Relaxed surfaces of La15Ge9O (P63mc)

Miller indices refer to the conventional cell with roughly a = 15.6 Å, c = 6.9 Å. A slab's termination, or an adsorbate's site, needn't be the most stable one. Unless it was free, the lattice is the bulk crystal's, which may come from another functional.

A (30-31) slab (54 Ge, 90 La and 6 O atoms, net moment 21.3 μB), relaxed in r2SCAN with the first 71 atoms held:
150
Lattice="15.4533 0 0 7.7266 25.0334 0 0 0 29.6037" pbc="T T F"
La 7.727 16.04 12
La 15.453 7.822 12.168
La 5.172 13.379 12.785
La 10.281 13.379 12.785
La 9.56 19.281 12.802
La 21.347 19.281 12.802
La 5.893 6.704 12.898
La 9.56 6.704 12.898
La 5.896 2.896 12.992
La 9.557 2.896 12.992
O 7.727 4.843 12.973
La 2.36 4.816 13.132
La 13.093 4.816 13.132
La 13.558 11.386 13.128
La 17.349 11.386 13.128
La 12.641 21.524 13.101
La 18.266 21.524 13.101
La 9.557 23.695 13.091
La 21.35 23.695 13.091
La 13.558 15.536 13.164
La 17.349 15.536 13.164
La 15.453 1.905 13.888
La 7.727 10.55 14.083
La 15.453 19.101 14.124
Ge 12.378 18.518 14.244
Ge 18.529 18.518 14.244
Ge 3.098 1.866 14.252
Ge 12.355 1.866 14.252
Ge 4.635 10.542 14.466
Ge 10.818 10.542 14.466
Ge 7.727 14.147 14.625
Ge 15.453 22.447 14.628
Ge 15.453 6.132 14.843
La 2.812 7.935 14.796
La 12.641 7.935 14.796
La 13.093 24.644 14.765
La 17.813 24.644 14.765
O 7.727 24.511 14.858
Ge 15.453 9.71 14.976
Ge 7.727 18.071 15.017
La 5.172 16.08 15.112
La 10.281 16.08 15.112
Ge 7.727 1.72 15.221
Ge 4.629 5.318 15.39
Ge 10.825 5.318 15.39
Ge 12.378 13.639 15.36
Ge 18.529 13.639 15.36
La 7.727 5.006 15.581
Ge 10.818 22.343 15.598
Ge 20.089 22.343 15.598
La 7.727 22 15.77
La 15.453 13.781 15.938
La 1.833 0.207 16.572
La 13.62 0.207 16.572
La 10.281 19.339 16.555
La 20.626 19.339 16.555
O 7.727 10.802 16.743
La 5.893 12.663 16.668
La 9.56 12.663 16.668
La 5.896 8.856 16.762
La 9.557 8.856 16.762
La 4.914 2.451 16.871
La 10.539 2.451 16.871
La 1.83 4.621 16.861
La 13.623 4.621 16.861
La 13.093 10.775 16.902
La 17.813 10.775 16.902
La 13.558 17.346 16.898
La 17.349 17.346 16.898
La 13.558 21.496 16.934
La 17.349 21.496 16.934
Ge 2.973 2.011 8.321
Ge 12.48 2.011 8.321
La 15.453 2.072 8.316
La 10.43 24.028 9.152
La 20.477 24.028 9.152
La 5.79 1.449 9.343
La 9.663 1.449 9.343
La 2.425 5.154 9.287
La 13.028 5.154 9.287
La 5.928 18.214 9.482
La 9.525 18.214 9.482
La 13.651 22.576 9.461
La 17.255 22.576 9.461
O 15.453 24.219 9.54
La 7.727 4.909 10.399
Ge 10.86 20.993 10.423
Ge 20.046 20.993 10.423
La 7.727 21.444 10.361
Ge 7.727 24.696 10.619
Ge 4.753 4.231 10.708
Ge 10.7 4.231 10.708
La 13.118 18.689 10.948
La 17.789 18.689 10.948
Ge 15.453 4.062 10.994
O 7.727 18.76 11.033
La 2.39 1.843 11.229
La 13.063 1.843 11.229
Ge 7.727 8.484 11.343
La 5.089 9.967 11.328
La 10.364 9.967 11.328
Ge 15.453 21.001 11.364
Ge 7.727 12.253 11.585
Ge 15.453 17.068 11.571
Ge 12.362 24.541 11.607
Ge 18.545 24.541 11.607
Ge 3.035 7.664 11.69
Ge 12.418 7.664 11.69
Ge 10.777 16.531 11.69
Ge 20.13 16.531 11.69
La 15.453 24.349 11.991
La 15.453 7.664 17.763
Ge 12.397 24.331 17.921
Ge 18.509 24.331 17.921
La 7.727 0.067 17.976
Ge 3.037 7.686 18.029
Ge 12.417 7.686 18.029
Ge 10.791 16.528 18.003
Ge 20.115 16.528 18.003
La 7.727 16.939 18.14
Ge 7.727 20.154 18.262
O 15.453 5.286 18.542
La 5.495 5.704 18.49
La 9.959 5.704 18.49
Ge 15.453 15.284 18.515
Ge 15.453 12.638 18.601
La 12.547 14.061 18.69
La 18.36 14.061 18.69
Ge 7.727 3.395 18.764
La 9.875 22.259 18.789
La 21.032 22.259 18.789
Ge 4.652 11.338 18.971
Ge 10.802 11.338 18.971
Ge 3.086 3.133 19.218
Ge 12.367 3.133 19.218
Ge 7.727 24.555 19.173
La 15.453 2.73 19.333
Ge 7.727 8.028 19.33
La 7.727 11.049 19.303
La 2.988 0.333 20.151
La 12.465 0.333 20.151
La 1.952 5.751 20.378
La 13.501 5.751 20.378
La 4.628 8.723 20.424
La 10.825 8.723 20.424
La 5.523 2.988 20.98
La 9.93 2.988 20.98
Ge 4.763 5.845 21.486
Ge 10.69 5.845 21.486
La 7.727 6.132 21.735
